Relaxed structures: I41/amd Sn(100) on P-3m1 Ba5Ta4O15(0001)

3 cells of Sn(100) on 2 of Ba5Ta4O15(0001), with [010] along [11-20]; the film is strained by +4.8% and −1.0% in the plane and −1.8% along its normal. The learned potential PET-MAD placed the film on the substrate, for up to three pairs of terminations. DFT then relaxed up to 6 Å on each side of the interface, with the rest of the substrate held and the rest of the film rigid, and the same atoms of each slab alone.

The interface (Ba20O60Sn24Ta16), relaxed in r2SCAN+rVV10:
120
Lattice="5.779 0 0 0 10.0095 0 0 0 46.08" pbc="T T F"
Ba 0.001 3.341 6.546
Ba 2.891 8.345 6.546
O 1.406 0.821 6.858
O 4.361 0.809 6.862
O 2.891 3.374 6.864
O 1.471 5.813 6.862
O 4.295 5.826 6.858
O 0.001 8.378 6.864
Ta 5.777 0.002 7.708
Ta 2.888 5.006 7.708
Ba 2.888 1.669 8.875
Ba 5.777 6.674 8.875
O 5.778 1.703 9.178
O 1.416 4.152 9.178
O 4.365 4.154 9.176
O 2.888 6.708 9.178
O 1.476 9.159 9.176
O 4.305 9.156 9.178
Ta 0 3.337 10.222
Ta 2.889 8.342 10.222
Ba 0 0 11.446
O 2.889 0 11.446
O 1.445 2.502 11.446
O 4.334 2.502 11.446
O 0 5.005 11.446
Ba 2.889 5.005 11.446
O 1.445 7.507 11.446
O 4.334 7.507 11.446
Ta 2.889 1.668 12.67
Ta 0 6.673 12.67
O 1.459 0.842 13.698
O 4.32 0.842 13.698
O 2.889 3.32 13.698
O 1.431 5.847 13.698
O 4.348 5.847 13.698
O 0 8.325 13.698
Ba 0 3.337 13.944
Ba 2.889 8.341 13.944
Ta 0 0 15.147
Ta 2.889 5.005 15.147
O 0 1.644 16.004
O 1.466 4.183 16.004
O 4.313 4.183 16.004
O 2.889 6.649 16.004
O 1.424 9.187 16.004
O 4.355 9.187 16.004
Ba 2.889 1.668 16.533
Ba 0 6.673 16.533
Ba 0 3.337 18.142
Ba 2.889 8.341 18.142
O 1.424 0.822 18.671
O 4.355 0.822 18.671
O 2.889 3.361 18.671
O 1.466 5.827 18.671
O 4.313 5.827 18.671
O 0 8.365 18.671
Ta 0 0 19.527
Ta 2.889 5.005 19.527
Ba 2.889 1.668 20.731
Ba 0 6.673 20.731
O 0 1.685 20.976
O 1.431 4.162 20.976
O 4.348 4.162 20.976
O 2.889 6.689 20.976
O 1.459 9.167 20.976
O 4.32 9.167 20.976
Ta 0 3.337 22.005
Ta 2.889 8.341 22.005
Ba 0 0 23.228
O 2.889 0 23.228
O 1.445 2.502 23.228
O 4.334 2.502 23.228
O 0 5.005 23.228
Ba 2.889 5.005 23.228
O 1.445 7.507 23.228
O 4.334 7.507 23.228
Ta 2.887 1.668 24.44
Ta 0 6.674 24.441
O 4.291 0.835 25.513
O 1.452 0.889 25.501
O 2.918 3.312 25.473
O 1.405 5.828 25.481
O 4.345 5.885 25.488
O 0.036 8.319 25.483
Ba 5.772 3.326 25.786
Ba 2.892 8.333 25.782
Ta 2.881 5.004 26.936
Ta 0.002 9.982 26.964
O 1.531 4.083 27.778
O 4.343 4.277 27.783
O 2.762 6.621 27.806
O 4.448 9.047 27.805
O 1.481 9.29 27.796
O 5.663 1.583 27.894
Ba 2.88 1.685 28.075
Ba 5.772 6.624 28.151
Sn 5.778 1.506 30.704
Sn 2.897 8.304 30.775
Sn 2.9 5.227 31.043
Sn 0.011 4.514 31.199
Sn 0.007 8.355 31.394
Sn 2.895 1.723 31.556
Sn 0.009 2.937 33.742
Sn 0.008 6.299 33.741
Sn 2.897 6.902 33.654
Sn 2.9 3.688 33.785
Sn 2.899 9.929 33.823
Sn 0.009 9.884 33.864
Sn 2.899 1.26 36.656
Sn 0.014 1.898 36.657
Sn 2.899 4.596 36.656
Sn 0.014 5.234 36.657
Sn 2.899 7.933 36.656
Sn 0.014 8.571 36.657
Sn 2.893 0.326 39.481
Sn 0.004 2.839 39.479
Sn 2.893 3.663 39.481
Sn 0.004 6.176 39.479
Sn 2.893 6.999 39.481
Sn 0.004 9.512 39.479

The strained slab of I41/amd Sn(100) alone (Sn24), relaxed in r2SCAN+rVV10:
24
Lattice="5.779 0 0 0 10.0095 0 0 0 21.6" pbc="T T F"
Sn 0.03 1.228 6.672
Sn 2.92 1.782 6.665
Sn 0.026 4.56 6.671
Sn 2.916 5.119 6.667
Sn 0.03 7.902 6.672
Sn 2.92 8.461 6.669
Sn 2.919 0.168 9.253
Sn 0.028 2.845 9.257
Sn 2.918 3.503 9.251
Sn 0.028 6.179 9.254
Sn 2.917 6.842 9.251
Sn 0.03 9.519 9.256
Sn 2.918 1.182 12.157
Sn 0.032 1.82 12.157
Sn 2.918 4.519 12.157
Sn 0.032 5.156 12.157
Sn 2.918 7.855 12.157
Sn 0.032 8.493 12.157
Sn 2.912 0.248 14.981
Sn 0.022 2.761 14.979
Sn 2.912 3.585 14.981
Sn 0.022 6.098 14.979
Sn 2.912 6.921 14.981
Sn 0.022 9.434 14.979
